Relaxed structures from a DFT study of Ag at the Σ9 (111)/(-1-15)[1-10] asymmetric tilt grain boundary in fcc Cu

They can include metastable forms and reference structures, such as a clean host or a free molecule. Learned potentials proposed many of the starting structures, and made any amorphous part.

A periodic cell (AgCu215), relaxed in r2SCAN with the first 36 atoms held:
216
Lattice="7.5851 0 0 0 13.1378 0 0 6.1468 25.0538" pbc="T T T"
Cu 1.896 10.55 0.314
Cu 4.425 10.55 0.314
Cu 6.953 10.55 0.314
Cu 0.632 3.901 0.611
Cu 3.16 3.901 0.611
Cu 5.689 3.901 0.611
Cu 0.632 8.397 0.719
Cu 3.16 8.397 0.719
Cu 5.689 8.397 0.719
Cu 0.632 12.744 0.746
Cu 3.16 12.744 0.746
Cu 5.689 12.744 0.746
Cu 1.896 1.789 0.836
Cu 4.425 1.789 0.836
Cu 6.953 1.789 0.836
Cu 1.896 6.117 0.781
Cu 4.425 6.117 0.781
Cu 6.953 6.117 0.781
Cu 0.632 15.671 23.063
Cu 3.16 15.671 23.063
Cu 5.689 15.671 23.063
Cu 1.896 9.427 23.231
Cu 4.425 9.427 23.231
Cu 6.953 9.427 23.231
Cu 0.632 18.055 23.549
Cu 3.16 18.055 23.549
Cu 5.689 18.055 23.549
Cu 0.632 11.553 23.761
Cu 3.16 11.553 23.761
Cu 5.689 11.553 23.761
Cu 0.632 7.413 23.896
Cu 3.16 7.413 23.896
Cu 5.689 7.413 23.896
Cu 1.896 13.727 23.872
Cu 4.425 13.727 23.872
Cu 6.953 13.727 23.872
Cu 0.635 9.911 2.619
Cu 3.164 9.911 2.619
Cu 5.692 9.911 2.619
Cu 1.899 12.04 2.748
Cu 4.427 12.04 2.748
Cu 6.956 12.04 2.748
Cu 0.635 1.088 2.837
Cu 3.164 1.088 2.838
Cu 5.692 1.088 2.838
Cu 1.901 3.3 2.786
Cu 4.43 3.3 2.786
Cu 6.958 3.3 2.786
Cu 0.636 5.452 2.801
Cu 3.164 5.453 2.8
Cu 5.692 5.453 2.8
Cu 1.899 7.678 2.756
Cu 4.428 7.678 2.756
Cu 6.957 7.678 2.756
Cu 1.904 9.17 4.742
Cu 4.433 9.17 4.743
Cu 6.961 9.17 4.742
Cu 0.64 6.959 4.805
Cu 3.168 6.96 4.803
Cu 5.698 6.96 4.803
Cu 0.639 11.333 4.79
Cu 3.168 11.333 4.791
Cu 5.696 11.333 4.791
Cu 0.641 2.574 4.864
Cu 3.17 2.574 4.865
Cu 5.697 2.574 4.866
Cu 1.905 4.755 4.867
Cu 4.432 4.755 4.867
Cu 6.96 4.755 4.867
Cu 1.904 13.517 4.851
Cu 4.432 13.518 4.853
Cu 6.96 13.518 4.852
Cu 0.64 8.44 6.827
Cu 3.168 8.442 6.825
Cu 5.698 8.442 6.825
Cu 1.905 1.853 6.931
Cu 4.434 1.854 6.937
Cu 6.962 1.853 6.932
Cu 0.64 4.027 6.938
Cu 3.172 4.027 6.941
Cu 5.694 4.027 6.942
Cu 1.905 6.246 6.867
Cu 4.433 6.25 6.862
Cu 6.96 6.246 6.867
Cu 1.904 10.612 6.854
Cu 4.433 10.614 6.855
Cu 6.961 10.612 6.854
Cu 0.641 12.807 6.873
Cu 3.17 12.809 6.875
Cu 5.698 12.809 6.875
Cu 0.645 5.53 8.903
Cu 3.183 5.534 8.9
Cu 5.692 5.534 8.901
Cu 1.91 7.738 8.901
Cu 4.438 7.743 8.897
Cu 6.966 7.738 8.901
Cu 0.644 9.878 8.937
Cu 3.172 9.88 8.936
Cu 5.702 9.88 8.936
Cu 1.911 12.094 8.884
Cu 4.439 12.1 8.887
Cu 6.967 12.094 8.884
Cu 1.92 3.297 9.041
Cu 6.956 3.297 9.041
Cu 0.646 14.281 8.986
Cu 3.171 14.289 8.991
Cu 5.706 14.289 8.991
Cu 4.438 3.282 9.072
Cu 4.44 4.806 10.939
Cu 1.942 4.865 10.907
Cu 6.938 4.864 10.908
Cu 0.649 7.071 10.929
Cu 3.184 7.072 10.929
Cu 5.699 7.072 10.929
Cu 0.652 11.377 10.882
Cu 3.184 11.376 10.881
Cu 5.706 11.376 10.882
Cu 1.935 13.53 10.995
Cu 6.95 13.53 10.995
Cu 4.442 13.563 10.99
Cu 1.919 9.272 11.142
Cu 4.447 9.273 11.142
Cu 6.975 9.273 11.143
Cu 3.228 15.784 11.446
Cu 5.655 15.785 11.444
Ag 0.649 15.817 11.471
Cu 0.642 5.5 12.86
Cu 3.17 5.515 12.872
Cu 5.699 5.516 12.872
Cu 1.914 11.842 12.888
Cu 6.971 11.842 12.888
Cu 4.442 11.853 12.883
Cu 1.905 7.7 13.011
Cu 4.434 7.705 13.014
Cu 6.963 7.701 13.011
Cu 1.944 14.334 13.282
Cu 6.947 14.333 13.283
Cu 4.446 14.354 13.256
Cu 0.648 9.829 13.567
Cu 3.177 9.833 13.569
Cu 5.703 9.834 13.568
Cu 1.918 3.609 13.828
Cu 4.435 3.599 13.771
Cu 6.952 3.609 13.826
Cu 0.649 12.717 14.748
Cu 3.182 12.716 14.752
Cu 5.702 12.715 14.751
Cu 1.9 6.07 14.857
Cu 4.431 6.071 14.859
Cu 6.962 6.07 14.857
Cu 1.915 8.471 15.323
Cu 4.443 8.472 15.325
Cu 6.971 8.471 15.323
Cu 0.647 15.11 15.309
Cu 3.182 15.112 15.316
Cu 5.697 15.112 15.316
Cu 1.908 10.862 15.767
Cu 4.437 10.861 15.771
Cu 6.965 10.862 15.767
Cu 0.638 4.319 15.995
Cu 3.17 4.319 15.989
Cu 5.692 4.319 15.989
Cu 1.909 13.411 16.741
Cu 4.438 13.41 16.746
Cu 6.966 13.411 16.741
Cu 0.642 6.852 16.826
Cu 3.17 6.851 16.825
Cu 5.699 6.851 16.825
Cu 0.644 9.252 17.355
Cu 3.172 9.251 17.356
Cu 5.701 9.252 17.356
Cu 1.905 15.811 17.391
Cu 4.433 15.812 17.396
Cu 6.961 15.811 17.391
Cu 0.639 11.627 17.902
Cu 3.167 11.626 17.902
Cu 5.697 11.626 17.902
Cu 1.902 5.105 18.039
Cu 4.43 5.105 18.038
Cu 6.958 5.104 18.038
Cu 0.641 14.143 18.784
Cu 3.169 14.143 18.785
Cu 5.699 14.143 18.785
Cu 1.905 7.601 18.876
Cu 4.433 7.6 18.875
Cu 6.962 7.601 18.876
Cu 1.901 9.973 19.423
Cu 4.43 9.973 19.423
Cu 6.958 9.973 19.423
Cu 0.637 16.572 19.43
Cu 3.165 16.572 19.431
Cu 5.695 16.572 19.431
Cu 1.9 12.371 19.945
Cu 4.429 12.371 19.945
Cu 6.957 12.371 19.945
Cu 0.635 5.834 20.07
Cu 3.164 5.834 20.071
Cu 5.692 5.834 20.071
Cu 1.903 14.939 20.845
Cu 4.431 14.939 20.845
Cu 6.96 14.939 20.845
Cu 0.637 8.369 21.015
Cu 3.165 8.37 21.016
Cu 5.694 8.37 21.015
Cu 0.631 10.755 21.455
Cu 3.159 10.756 21.455
Cu 5.687 10.756 21.455
Cu 1.897 17.274 21.512
Cu 4.426 17.274 21.512
Cu 6.954 17.274 21.512
Cu 0.637 13.155 21.898
Cu 3.166 13.155 21.898
Cu 5.694 13.155 21.898
Cu 1.897 6.527 22.052
Cu 4.425 6.527 22.053
Cu 6.954 6.527 22.052

A periodic cell (AgCu215), relaxed in r2SCAN with the first 36 atoms held:
216
Lattice="7.5851 0 0 0 13.1378 0 0 6.1468 25.0538" pbc="T T T"
Cu 1.896 10.55 0.314
Cu 4.425 10.55 0.314
Cu 6.953 10.55 0.314
Cu 0.632 3.901 0.611
Cu 3.16 3.901 0.611
Cu 5.689 3.901 0.611
Cu 0.632 8.397 0.719
Cu 3.16 8.397 0.719
Cu 5.689 8.397 0.719
Cu 0.632 12.744 0.746
Cu 3.16 12.744 0.746
Cu 5.689 12.744 0.746
Cu 1.896 1.789 0.836
Cu 4.425 1.789 0.836
Cu 6.953 1.789 0.836
Cu 1.896 6.117 0.781
Cu 4.425 6.117 0.781
Cu 6.953 6.117 0.781
Cu 0.632 15.671 23.063
Cu 3.16 15.671 23.063
Cu 5.689 15.671 23.063
Cu 1.896 9.427 23.231
Cu 4.425 9.427 23.231
Cu 6.953 9.427 23.231
Cu 0.632 18.055 23.549
Cu 3.16 18.055 23.549
Cu 5.689 18.055 23.549
Cu 0.632 11.553 23.761
Cu 3.16 11.553 23.761
Cu 5.689 11.553 23.761
Cu 0.632 7.413 23.896
Cu 3.16 7.413 23.896
Cu 5.689 7.413 23.896
Cu 1.896 13.727 23.872
Cu 4.425 13.727 23.872
Cu 6.953 13.727 23.872
Cu 0.636 9.898 2.62
Cu 3.164 9.899 2.62
Cu 5.693 9.898 2.62
Cu 1.899 12.029 2.739
Cu 4.428 12.029 2.739
Cu 6.956 12.029 2.739
Cu 0.636 1.081 2.832
Cu 3.164 1.081 2.832
Cu 5.692 1.08 2.832
Cu 1.902 3.293 2.787
Cu 4.43 3.293 2.787
Cu 6.959 3.293 2.787
Cu 0.636 5.442 2.806
Cu 3.164 5.442 2.805
Cu 5.693 5.442 2.805
Cu 1.9 7.664 2.759
Cu 4.428 7.664 2.759
Cu 6.957 7.664 2.759
Cu 1.905 9.149 4.742
Cu 4.433 9.149 4.741
Cu 6.962 9.149 4.742
Cu 0.641 6.936 4.815
Cu 3.169 6.936 4.814
Cu 5.698 6.936 4.814
Cu 0.64 11.315 4.778
Cu 3.168 11.316 4.778
Cu 5.697 11.315 4.777
Cu 1.904 13.503 4.839
Cu 4.433 13.503 4.839
Cu 6.961 13.503 4.839
Cu 0.641 2.562 4.862
Cu 3.17 2.562 4.861
Cu 5.698 2.562 4.86
Cu 1.905 4.737 4.88
Cu 4.433 4.737 4.88
Cu 6.962 4.736 4.88
Cu 0.642 8.413 6.826
Cu 3.17 8.412 6.825
Cu 5.699 8.412 6.825
Cu 1.906 10.59 6.837
Cu 4.434 10.589 6.835
Cu 6.962 10.59 6.837
Cu 1.908 1.836 6.916
Cu 4.435 1.836 6.916
Cu 6.963 1.836 6.916
Cu 1.905 6.213 6.889
Cu 4.434 6.214 6.889
Cu 6.962 6.213 6.889
Cu 0.643 12.784 6.855
Cu 3.17 12.785 6.855
Cu 5.7 12.785 6.855
Cu 0.641 3.999 6.966
Cu 3.17 3.999 6.964
Cu 5.698 3.999 6.964
Cu 0.645 5.486 8.944
Cu 3.174 5.485 8.941
Cu 5.702 5.485 8.941
Cu 1.91 7.706 8.901
Cu 4.439 7.708 8.902
Cu 6.967 7.706 8.901
Cu 0.646 9.862 8.912
Cu 3.177 9.858 8.909
Cu 5.7 9.859 8.91
Cu 1.911 12.075 8.868
Cu 4.44 12.074 8.863
Cu 6.97 12.075 8.867
Cu 0.647 14.261 8.943
Cu 3.178 14.26 8.95
Cu 5.701 14.26 8.95
Cu 1.911 3.247 9.092
Cu 4.439 3.248 9.087
Cu 6.966 3.247 9.092
Cu 0.65 7.031 10.935
Cu 3.185 7.026 10.928
Cu 5.702 7.026 10.928
Cu 0.652 11.367 10.87
Cu 3.181 11.362 10.854
Cu 5.709 11.362 10.854
Cu 1.913 13.587 10.943
Cu 6.973 13.587 10.942
Cu 1.913 4.764 10.98
Cu 4.44 4.758 10.977
Cu 6.968 4.764 10.981
Cu 4.443 13.563 10.957
Cu 1.928 9.23 11.066
Cu 4.448 9.249 11.108
Cu 6.966 9.23 11.065
Cu 0.649 15.768 11.425
Cu 3.18 15.76 11.425
Cu 5.704 15.76 11.425
Cu 4.442 11.902 12.844
Cu 1.956 11.99 12.816
Cu 6.927 11.991 12.816
Cu 3.175 5.543 12.891
Cu 5.693 5.543 12.891
Cu 0.641 5.552 12.891
Cu 1.938 7.707 13.003
Cu 4.433 7.737 13.014
Cu 6.929 7.708 13.003
Cu 1.919 14.405 13.227
Cu 4.447 14.369 13.227
Cu 6.976 14.405 13.227
Ag 0.647 9.921 13.527
Cu 3.221 9.894 13.57
Cu 5.659 9.893 13.568
Cu 4.435 3.609 13.738
Cu 1.905 3.629 13.753
Cu 6.964 3.63 13.753
Cu 0.649 12.733 14.717
Cu 3.179 12.736 14.732
Cu 5.704 12.736 14.732
Cu 1.903 6.101 14.873
Cu 4.431 6.107 14.872
Cu 6.959 6.101 14.873
Cu 4.442 8.505 15.333
Cu 0.647 15.128 15.283
Cu 3.176 15.129 15.282
Cu 5.703 15.129 15.282
Cu 1.94 8.491 15.351
Cu 6.945 8.491 15.351
Cu 1.918 10.906 15.83
Cu 4.437 10.894 15.791
Cu 6.955 10.906 15.829
Cu 0.638 4.328 15.962
Cu 3.168 4.328 15.959
Cu 5.693 4.328 15.959
Cu 1.908 13.424 16.723
Cu 4.438 13.425 16.726
Cu 6.968 13.424 16.724
Cu 0.642 6.872 16.837
Cu 3.173 6.871 16.841
Cu 5.696 6.871 16.841
Cu 0.643 9.272 17.367
Cu 3.176 9.272 17.377
Cu 5.696 9.272 17.377
Cu 1.905 15.823 17.37
Cu 4.433 15.822 17.371
Cu 6.961 15.823 17.37
Cu 0.639 11.653 17.927
Cu 3.171 11.654 17.923
Cu 5.693 11.653 17.923
Cu 1.901 5.109 18.022
Cu 4.43 5.107 18.023
Cu 6.958 5.109 18.021
Cu 0.641 14.155 18.771
Cu 3.169 14.155 18.771
Cu 5.698 14.155 18.771
Cu 1.904 7.614 18.886
Cu 4.433 7.613 18.89
Cu 6.962 7.614 18.886
Cu 1.901 9.988 19.434
Cu 4.43 9.989 19.438
Cu 6.958 9.988 19.434
Cu 0.637 16.578 19.418
Cu 3.166 16.577 19.419
Cu 5.694 16.577 19.419
Cu 1.901 12.391 19.955
Cu 4.429 12.391 19.956
Cu 6.957 12.391 19.955
Cu 0.635 5.836 20.062
Cu 3.163 5.835 20.062
Cu 5.692 5.835 20.062
Cu 1.903 14.945 20.836
Cu 4.431 14.945 20.836
Cu 6.96 14.945 20.836
Cu 0.637 8.378 21.024
Cu 3.164 8.378 21.026
Cu 5.694 8.378 21.026
Cu 0.631 10.767 21.459
Cu 3.158 10.767 21.46
Cu 5.689 10.768 21.46
Cu 1.897 17.276 21.507
Cu 4.425 17.276 21.507
Cu 6.954 17.276 21.507
Cu 0.637 13.167 21.903
Cu 3.166 13.168 21.903
Cu 5.694 13.168 21.903
Cu 1.897 6.527 22.049
Cu 4.425 6.527 22.049
Cu 6.954 6.527 22.049

A periodic cell (AgCu215), relaxed in r2SCAN with the first 36 atoms held:
216
Lattice="7.5851 0 0 0 13.1378 0 0 6.1468 25.0538" pbc="T T T"
Cu 1.896 10.55 0.314
Cu 4.425 10.55 0.314
Cu 6.953 10.55 0.314
Cu 0.632 3.901 0.611
Cu 3.16 3.901 0.611
Cu 5.689 3.901 0.611
Cu 0.632 8.397 0.719
Cu 3.16 8.397 0.719
Cu 5.689 8.397 0.719
Cu 0.632 12.744 0.746
Cu 3.16 12.744 0.746
Cu 5.689 12.744 0.746
Cu 1.896 1.789 0.836
Cu 4.425 1.789 0.836
Cu 6.953 1.789 0.836
Cu 1.896 6.117 0.781
Cu 4.425 6.117 0.781
Cu 6.953 6.117 0.781
Cu 0.632 15.671 23.063
Cu 3.16 15.671 23.063
Cu 5.689 15.671 23.063
Cu 1.896 9.427 23.231
Cu 4.425 9.427 23.231
Cu 6.953 9.427 23.231
Cu 0.632 18.055 23.549
Cu 3.16 18.055 23.549
Cu 5.689 18.055 23.549
Cu 0.632 11.553 23.761
Cu 3.16 11.553 23.761
Cu 5.689 11.553 23.761
Cu 0.632 7.413 23.896
Cu 3.16 7.413 23.896
Cu 5.689 7.413 23.896
Cu 1.896 13.727 23.872
Cu 4.425 13.727 23.872
Cu 6.953 13.727 23.872
Cu 0.636 9.903 2.619
Cu 3.164 9.903 2.618
Cu 5.693 9.903 2.619
Cu 1.899 12.034 2.74
Cu 4.428 12.034 2.74
Cu 6.956 12.034 2.74
Cu 0.636 1.086 2.832
Cu 3.164 1.086 2.832
Cu 5.692 1.086 2.832
Cu 1.902 3.298 2.787
Cu 4.43 3.298 2.787
Cu 6.958 3.298 2.787
Cu 0.636 5.447 2.807
Cu 3.164 5.447 2.806
Cu 5.693 5.447 2.807
Cu 1.9 7.668 2.76
Cu 4.428 7.668 2.76
Cu 6.957 7.668 2.76
Cu 1.905 9.156 4.74
Cu 4.434 9.156 4.74
Cu 6.962 9.156 4.74
Cu 0.641 6.943 4.817
Cu 3.169 6.943 4.817
Cu 5.698 6.944 4.817
Cu 0.64 11.323 4.777
Cu 3.169 11.323 4.777
Cu 5.697 11.324 4.778
Cu 1.905 13.512 4.837
Cu 4.433 13.513 4.837
Cu 6.961 13.513 4.837
Cu 0.641 2.571 4.862
Cu 3.17 2.571 4.862
Cu 5.698 2.571 4.863
Cu 1.905 4.745 4.881
Cu 4.433 4.746 4.881
Cu 6.961 4.746 4.881
Cu 0.641 8.422 6.824
Cu 3.171 8.422 6.824
Cu 5.699 8.424 6.824
Cu 1.906 10.596 6.834
Cu 4.434 10.598 6.836
Cu 6.962 10.598 6.836
Cu 0.643 12.799 6.849
Cu 3.171 12.799 6.849
Cu 5.699 12.8 6.85
Cu 1.907 1.847 6.919
Cu 4.435 1.848 6.92
Cu 6.963 1.848 6.92
Cu 1.905 6.223 6.894
Cu 4.434 6.224 6.895
Cu 6.961 6.224 6.895
Cu 0.641 4.015 6.964
Cu 3.17 4.015 6.964
Cu 5.698 4.015 6.965
Cu 1.912 12.081 8.845
Cu 1.911 7.723 8.899
Cu 4.442 7.722 8.902
Cu 6.965 7.722 8.902
Cu 0.646 9.864 8.915
Cu 3.175 9.864 8.915
Cu 5.703 9.868 8.916
Cu 4.442 12.087 8.851
Cu 6.968 12.087 8.851
Cu 0.643 5.505 8.956
Cu 3.175 5.505 8.956
Cu 5.702 5.502 8.958
Cu 0.646 14.274 8.956
Cu 3.177 14.274 8.956
Cu 5.704 14.275 8.96
Cu 1.91 3.273 9.076
Cu 4.441 3.27 9.08
Cu 6.964 3.27 9.08
Cu 0.647 11.381 10.835
Cu 3.187 11.382 10.835
Cu 5.71 11.384 10.842
Cu 0.652 7.081 10.927
Cu 3.179 7.082 10.927
Cu 5.708 7.064 10.938
Cu 1.914 13.53 10.936
Cu 1.912 4.775 10.992
Cu 4.438 4.759 10.998
Cu 6.971 4.759 10.998
Cu 4.448 13.553 10.957
Cu 6.966 13.553 10.957
Cu 1.92 9.291 11.122
Cu 4.45 9.283 11.116
Cu 6.975 9.282 11.116
Cu 0.644 15.708 11.314
Cu 3.183 15.708 11.318
Cu 5.706 15.746 11.407
Cu 1.913 11.817 12.832
Cu 4.44 11.873 12.834
Cu 6.972 11.874 12.834
Cu 5.697 5.612 12.888
Cu 0.613 5.661 12.875
Cu 3.196 5.661 12.875
Cu 1.904 7.793 13.027
Cu 4.441 7.793 13.029
Cu 6.952 7.794 13.029
Cu 1.92 14.242 13.204
Cu 4.442 14.382 13.218
Cu 6.982 14.383 13.217
Ag 1.904 3.583 13.61
Cu 0.64 9.893 13.643
Cu 3.183 9.893 13.643
Cu 5.704 9.909 13.633
Cu 4.483 3.648 13.724
Cu 6.912 3.647 13.722
Cu 0.647 12.698 14.712
Cu 3.181 12.698 14.713
Cu 5.706 12.728 14.705
Cu 1.902 6.119 14.878
Cu 4.432 6.111 14.882
Cu 6.958 6.111 14.882
Cu 0.63 15.092 15.29
Cu 3.191 15.092 15.288
Cu 5.703 15.126 15.27
Cu 1.915 8.501 15.357
Cu 4.445 8.502 15.357
Cu 6.969 8.502 15.357
Cu 1.909 10.887 15.81
Cu 4.443 10.893 15.808
Cu 6.961 10.893 15.808
Cu 0.63 4.324 15.972
Cu 3.173 4.324 15.972
Cu 5.694 4.327 15.963
Cu 1.91 13.406 16.712
Cu 4.442 13.409 16.714
Cu 6.963 13.409 16.714
Cu 0.641 6.869 16.849
Cu 3.171 6.869 16.849
Cu 5.698 6.87 16.851
Cu 0.643 9.268 17.384
Cu 3.173 9.268 17.384
Cu 5.701 9.268 17.385
Cu 1.905 15.811 17.36
Cu 4.435 15.813 17.367
Cu 6.959 15.813 17.368
Cu 0.639 11.647 17.922
Cu 3.169 11.647 17.922
Cu 5.696 11.647 17.925
Cu 1.901 5.102 18.024
Cu 4.43 5.103 18.027
Cu 6.956 5.103 18.027
Cu 0.641 14.147 18.761
Cu 3.169 14.147 18.761
Cu 5.698 14.147 18.765
Cu 1.905 7.61 18.896
Cu 4.433 7.61 18.898
Cu 6.962 7.61 18.898
Cu 1.902 9.986 19.44
Cu 4.43 9.986 19.441
Cu 6.959 9.986 19.441
Cu 0.638 16.57 19.414
Cu 3.165 16.57 19.414
Cu 5.694 16.57 19.417
Cu 1.901 12.389 19.954
Cu 4.429 12.389 19.955
Cu 6.958 12.389 19.955
Cu 0.635 5.828 20.064
Cu 3.163 5.829 20.064
Cu 5.691 5.829 20.065
Cu 1.903 14.94 20.83
Cu 4.43 14.94 20.831
Cu 6.96 14.94 20.831
Cu 0.637 8.377 21.032
Cu 3.165 8.377 21.032
Cu 5.694 8.377 21.032
Cu 0.631 10.767 21.462
Cu 3.159 10.767 21.462
Cu 5.688 10.768 21.462
Cu 1.897 17.27 21.506
Cu 4.425 17.271 21.506
Cu 6.954 17.271 21.506
Cu 0.638 13.167 21.903
Cu 3.166 13.167 21.903
Cu 5.694 13.167 21.903
Cu 1.897 6.523 22.049
Cu 4.425 6.523 22.049
Cu 6.954 6.523 22.049

A periodic cell (AgCu215), relaxed in r2SCAN with the first 36 atoms held:
216
Lattice="7.5851 0 0 0 13.1378 0 0 6.1468 25.0538" pbc="T T T"
Cu 1.896 10.55 0.314
Cu 4.425 10.55 0.314
Cu 6.953 10.55 0.314
Cu 0.632 3.901 0.611
Cu 3.16 3.901 0.611
Cu 5.689 3.901 0.611
Cu 0.632 8.397 0.719
Cu 3.16 8.397 0.719
Cu 5.689 8.397 0.719
Cu 0.632 12.744 0.746
Cu 3.16 12.744 0.746
Cu 5.689 12.744 0.746
Cu 1.896 1.789 0.836
Cu 4.425 1.789 0.836
Cu 6.953 1.789 0.836
Cu 1.896 6.117 0.781
Cu 4.425 6.117 0.781
Cu 6.953 6.117 0.781
Cu 0.632 15.671 23.063
Cu 3.16 15.671 23.063
Cu 5.689 15.671 23.063
Cu 1.896 9.427 23.231
Cu 4.425 9.427 23.231
Cu 6.953 9.427 23.231
Cu 0.632 18.055 23.549
Cu 3.16 18.055 23.549
Cu 5.689 18.055 23.549
Cu 0.632 11.553 23.761
Cu 3.16 11.553 23.761
Cu 5.689 11.553 23.761
Cu 0.632 7.413 23.896
Cu 3.16 7.413 23.896
Cu 5.689 7.413 23.896
Cu 1.896 13.727 23.872
Cu 4.425 13.727 23.872
Cu 6.953 13.727 23.872
Cu 0.636 9.907 2.618
Cu 3.164 9.906 2.618
Cu 5.692 9.907 2.617
Cu 1.899 12.04 2.735
Cu 4.427 12.041 2.734
Cu 6.956 12.041 2.734
Cu 0.636 1.097 2.825
Cu 3.164 1.097 2.825
Cu 5.692 1.097 2.826
Cu 1.902 3.309 2.786
Cu 4.43 3.309 2.787
Cu 6.958 3.309 2.787
Cu 0.636 5.455 2.813
Cu 3.165 5.455 2.813
Cu 5.693 5.456 2.814
Cu 1.9 7.673 2.763
Cu 4.429 7.673 2.764
Cu 6.957 7.673 2.764
Cu 1.905 9.163 4.744
Cu 4.434 9.163 4.745
Cu 6.961 9.163 4.745
Cu 0.64 6.955 4.826
Cu 3.169 6.955 4.826
Cu 5.698 6.955 4.828
Cu 0.64 11.333 4.766
Cu 3.168 11.333 4.766
Cu 5.697 11.334 4.765
Cu 1.905 13.529 4.821
Cu 4.432 13.53 4.819
Cu 6.963 13.53 4.819
Cu 0.642 2.588 4.86
Cu 3.17 2.587 4.86
Cu 5.698 2.588 4.861
Cu 1.904 4.758 4.892
Cu 4.433 4.759 4.894
Cu 6.961 4.759 4.894
Cu 0.641 8.436 6.839
Cu 3.17 8.436 6.838
Cu 5.698 8.437 6.843
Cu 1.905 10.614 6.822
Cu 4.436 10.616 6.82
Cu 6.96 10.615 6.821
Cu 0.644 12.821 6.819
Cu 3.171 12.821 6.819
Cu 5.7 12.825 6.812
Cu 1.907 1.868 6.913
Cu 4.434 1.87 6.912
Cu 6.965 1.87 6.912
Cu 1.905 6.24 6.905
Cu 4.433 6.244 6.91
Cu 6.961 6.244 6.91
Cu 0.641 4.029 6.981
Cu 3.169 4.029 6.98
Cu 5.698 4.031 6.984
Cu 1.913 12.124 8.81
Cu 4.45 12.132 8.802
Cu 6.962 12.132 8.803
Cu 1.911 7.739 8.926
Cu 6.971 7.75 8.936
Cu 4.436 7.75 8.936
Cu 0.636 9.907 8.898
Cu 3.186 9.908 8.896
Cu 5.703 9.9 8.913
Cu 0.647 14.295 8.94
Cu 3.176 14.295 8.94
Cu 5.704 14.302 8.935
Cu 0.645 5.52 8.963
Cu 3.174 5.52 8.963
Cu 5.702 5.528 8.968
Cu 1.91 3.277 9.11
Cu 4.438 3.281 9.111
Cu 6.968 3.281 9.111
Cu 0.624 11.518 10.777
Cu 3.213 11.521 10.776
Cu 5.711 11.473 10.793
Cu 1.914 13.642 10.947
Cu 4.452 13.646 10.947
Cu 6.963 13.645 10.948
Cu 1.912 4.791 11
Cu 4.443 4.794 11.001
Cu 6.966 4.795 11.001
Cu 0.637 7.042 10.973
Cu 3.195 7.038 10.971
Cu 5.708 7.087 10.968
Cu 4.505 9.343 11.149
Cu 6.933 9.344 11.148
Ag 1.927 9.359 11.257
Cu 0.648 15.799 11.477
Cu 3.178 15.799 11.477
Cu 5.706 15.802 11.478
Cu 1.915 11.845 12.794
Cu 4.443 11.839 12.806
Cu 6.972 11.839 12.807
Cu 0.64 5.548 12.925
Cu 3.171 5.548 12.925
Cu 5.698 5.576 12.915
Cu 4.423 7.777 13.042
Cu 6.966 7.777 13.042
Cu 1.902 7.695 13.135
Cu 1.918 14.335 13.235
Cu 4.446 14.337 13.236
Cu 6.976 14.337 13.236
Cu 1.906 3.591 13.741
Cu 4.439 3.599 13.734
Cu 6.959 3.599 13.734
Cu 0.647 9.91 13.739
Cu 3.18 9.912 13.744
Cu 5.705 9.893 13.669
Cu 0.651 12.673 14.695
Cu 3.177 12.672 14.695
Cu 5.707 12.68 14.696
Cu 1.903 6.069 14.926
Cu 4.43 6.102 14.896
Cu 6.961 6.102 14.896
Cu 0.646 15.087 15.272
Cu 3.176 15.087 15.272
Cu 5.704 15.094 15.272
Cu 1.916 8.48 15.41
Cu 4.449 8.485 15.382
Cu 6.969 8.485 15.381
Cu 4.441 10.882 15.839
Cu 6.963 10.882 15.838
Cu 5.694 4.303 15.946
Cu 1.909 10.883 15.852
Cu 0.629 4.289 15.951
Cu 3.174 4.289 15.951
Cu 1.91 13.392 16.701
Cu 4.438 13.392 16.701
Cu 6.966 13.392 16.701
Cu 0.638 6.857 16.873
Cu 3.176 6.857 16.873
Cu 5.699 6.856 16.867
Cu 0.641 9.26 17.41
Cu 3.178 9.26 17.41
Cu 5.702 9.258 17.406
Cu 1.905 15.794 17.358
Cu 4.435 15.794 17.359
Cu 6.959 15.794 17.359
Cu 0.639 11.645 17.94
Cu 3.17 11.645 17.94
Cu 5.697 11.643 17.938
Cu 1.901 5.081 18.012
Cu 4.431 5.081 18.018
Cu 6.957 5.081 18.018
Cu 0.641 14.135 18.756
Cu 3.17 14.135 18.756
Cu 5.698 14.134 18.756
Cu 1.905 7.603 18.912
Cu 4.435 7.602 18.915
Cu 6.961 7.602 18.915
Cu 0.638 16.557 19.41
Cu 3.165 16.557 19.409
Cu 5.694 16.556 19.411
Cu 1.903 9.982 19.454
Cu 4.432 9.982 19.455
Cu 6.959 9.982 19.455
Cu 1.901 12.388 19.964
Cu 4.43 12.387 19.964
Cu 6.958 12.387 19.964
Cu 0.636 5.813 20.059
Cu 3.163 5.813 20.059
Cu 5.692 5.813 20.061
Cu 1.903 14.933 20.826
Cu 4.431 14.933 20.827
Cu 6.96 14.933 20.827
Cu 0.637 8.375 21.043
Cu 3.165 8.375 21.042
Cu 5.694 8.375 21.044
Cu 0.632 10.767 21.467
Cu 3.16 10.767 21.467
Cu 5.689 10.768 21.467
Cu 1.897 17.263 21.505
Cu 4.425 17.263 21.505
Cu 6.954 17.263 21.505
Cu 0.637 13.167 21.907
Cu 3.166 13.167 21.907
Cu 5.694 13.168 21.907
Cu 1.897 6.516 22.046
Cu 4.425 6.516 22.046
Cu 6.954 6.516 22.046
